Relaxed structures: Pm-3m AuZn(110) on P4/mmm CoPt(100)

3 cells of AuZn(110) on 4 of CoPt(100), with [1-11] along [010]; the film is strained by −1.7% and −3.5% in the plane and +3.2% along its normal. The learned potential PET-MAD placed the film on the substrate, for up to three pairs of terminations. DFT then relaxed up to 6 Å on each side of the interface, with the rest of the substrate held and the rest of the film rigid, and the same atoms of each slab alone.

The interface (18 Au, 20 Co, 20 Pt and 18 Zn atoms), relaxed in r2SCAN+rVV10:
76
Lattice="5.3438 0 0 0 7.4224 0 0 0 40.32" pbc="T T F"
Pt 1.336 1.856 7.376
Pt 4.008 1.856 7.376
Pt 1.336 5.567 7.376
Pt 4.008 5.567 7.376
Co 0 0 8.712
Co 2.672 0 8.712
Co 0 3.711 8.712
Co 2.672 3.711 8.712
Pt 1.336 1.856 10.048
Pt 4.008 1.856 10.048
Pt 1.336 5.567 10.048
Pt 4.008 5.567 10.048
Co 0 0 11.384
Co 2.672 0 11.384
Co 0 3.711 11.384
Co 2.672 3.711 11.384
Pt 1.336 1.856 12.72
Pt 4.008 1.856 12.72
Pt 1.336 5.567 12.72
Pt 4.008 5.567 12.72
Co 0 0 14.056
Co 2.672 0 14.056
Co 0 3.711 14.056
Co 2.672 3.711 14.056
Pt 1.339 1.863 15.366
Pt 4.008 1.855 15.402
Pt 1.339 5.561 15.366
Pt 4.007 5.566 15.401
Co 2.636 0.002 16.666
Co 5.309 -0.001 16.684
Co 2.639 3.711 16.709
Co 5.308 3.713 16.715
Pt 1.276 1.82 18.026
Pt 1.28 5.605 18.027
Pt 3.947 1.829 18.094
Pt 3.95 5.598 18.092
Co 2.602 3.717 19.231
Co 0.03 3.714 19.294
Co 2.601 0.001 19.421
Co 5.264 0.002 19.37
Zn 1.339 1.961 20.603
Zn 1.329 5.478 20.61
Au 3.953 2.109 20.891
Au 3.952 5.309 20.902
Zn 2.859 7.413 21.942
Au 0.271 0.012 22.028
Au 0.432 3.709 22.44
Zn 2.99 3.661 22.916
Zn 1.222 1.633 23.838
Zn 4.581 5.761 23.751
Au 3.877 1.373 23.906
Au 1.913 5.887 23.883
Au 0.214 7.359 25.942
Zn 4.866 2.507 26.023
Zn 1.023 4.808 26.047
Au 3.727 4.881 26.042
Zn 2.886 7.341 25.99
Au 2.175 2.415 26.11
Zn 1.164 1.175 28.327
Au 3.836 1.175 28.327
Au 0.274 3.649 28.327
Zn 2.946 3.649 28.327
Au 2.055 6.124 28.327
Zn 4.727 6.124 28.327
Au 2.055 2.412 30.584
Zn 4.727 2.414 30.621
Zn 1.164 4.888 30.621
Au 3.836 4.886 30.584
Au 0.274 7.361 30.584
Zn 2.945 7.362 30.621
Au 3.835 1.172 32.89
Au 0.273 3.646 32.89
Au 2.054 6.12 32.89
Zn 1.163 1.173 32.998
Zn 2.944 3.647 32.998
Zn 4.725 6.121 32.998

The strained slab of Pm-3m AuZn(110) alone (18 Au and 18 Zn atoms), relaxed in r2SCAN+rVV10:
36
Lattice="5.3438 0 0 0 7.4224 0 0 0 25.6" pbc="T T F"
Zn 4.655 2.438 6.998
Zn 1.099 4.915 6.998
Zn 2.872 7.385 6.999
Au 1.983 2.438 7.077
Au 3.77 4.913 7.075
Au 0.2 7.386 7.075
Zn 1.095 1.198 9.303
Zn 2.88 3.674 9.302
Zn 4.659 6.148 9.305
Au 0.207 3.674 9.448
Au 3.767 1.199 9.45
Au 1.987 6.148 9.454
Au 1.99 2.435 11.64
Au 3.768 4.909 11.642
Au 0.208 7.384 11.643
Zn 4.662 2.436 11.685
Zn 1.096 4.908 11.688
Zn 2.881 7.384 11.688
Zn 1.099 1.198 13.94
Au 3.771 1.198 13.94
Au 0.208 3.672 13.94
Zn 2.88 3.672 13.94
Au 1.99 6.146 13.94
Zn 4.661 6.146 13.94
Au 1.99 2.435 16.197
Zn 4.661 2.437 16.234
Zn 1.099 4.911 16.234
Au 3.771 4.909 16.197
Au 0.208 7.383 16.197
Zn 2.88 7.385 16.234
Au 3.77 1.195 18.503
Au 0.208 3.669 18.503
Au 1.989 6.143 18.503
Zn 1.097 1.196 18.611
Zn 2.879 3.67 18.611
Zn 4.66 6.144 18.611

The interface (18 Au, 20 Co, 20 Pt and 18 Zn atoms), relaxed in r2SCAN+rVV10:
76
Lattice="5.3438 0 0 0 7.4224 0 0 0 40.32" pbc="T T F"
Co 0 0 7.301
Co 2.672 0 7.301
Co 0 3.711 7.301
Co 2.672 3.711 7.301
Pt 1.336 1.856 8.637
Pt 4.008 1.856 8.637
Pt 1.336 5.567 8.637
Pt 4.008 5.567 8.637
Co 0 0 9.973
Co 2.672 0 9.973
Co 0 3.711 9.973
Co 2.672 3.711 9.973
Pt 1.336 1.856 11.309
Pt 4.008 1.856 11.309
Pt 1.336 5.567 11.309
Pt 4.008 5.567 11.309
Co 0 0 12.644
Co 2.672 0 12.644
Co 0 3.711 12.644
Co 2.672 3.711 12.644
Pt 1.336 1.856 13.98
Pt 4.008 1.856 13.98
Pt 1.336 5.567 13.98
Pt 4.008 5.567 13.98
Co 0.003 -0.001 15.316
Co 0.001 3.713 15.314
Co 2.674 3.714 15.303
Co 2.676 7.421 15.304
Pt 1.34 1.864 16.63
Pt 4.01 1.859 16.632
Pt 1.342 5.562 16.638
Pt 4.008 5.563 16.644
Co 0.002 0.012 17.926
Co 2.649 3.705 17.943
Co 5.337 3.704 17.985
Co 2.688 7.42 17.958
Pt 1.363 1.854 19.314
Pt 4.022 1.88 19.294
Pt 1.296 5.549 19.303
Pt 3.98 5.538 19.323
Zn 5.22 7.415 20.618
Au 2.502 7.402 21.112
Zn 2.599 4.734 21.343
Zn 0.913 2.289 21.712
Au 5.311 4.823 21.659
Au 3.617 2.432 21.875
Au 3.563 6.165 23.548
Zn 0.929 6.185 23.708
Zn 2.495 1.085 23.824
Au 1.818 3.692 23.839
Au 5.214 1.126 23.887
Zn 4.505 3.723 23.985
Zn 2.858 4.904 26.013
Au 3.54 2.34 26.127
Zn 0.881 2.351 26.086
Zn 4.427 7.247 26.069
Au 1.773 7.309 26.14
Au 0.181 4.847 26.15
Au 0.057 1.113 28.396
Zn 2.728 1.113 28.396
Au 1.838 3.587 28.396
Zn 4.51 3.587 28.396
Zn 0.947 6.061 28.396
Au 3.619 6.061 28.396
Zn 0.947 2.352 30.69
Au 3.619 2.35 30.653
Au 0.057 4.824 30.653
Zn 2.728 4.826 30.69
Au 1.838 7.298 30.653
Zn 4.51 7.3 30.69
Au 0.056 1.11 32.959
Au 1.837 3.584 32.959
Au 3.618 6.058 32.959
Zn 2.727 1.111 33.067
Zn 4.508 3.585 33.067
Zn 0.946 6.059 33.067
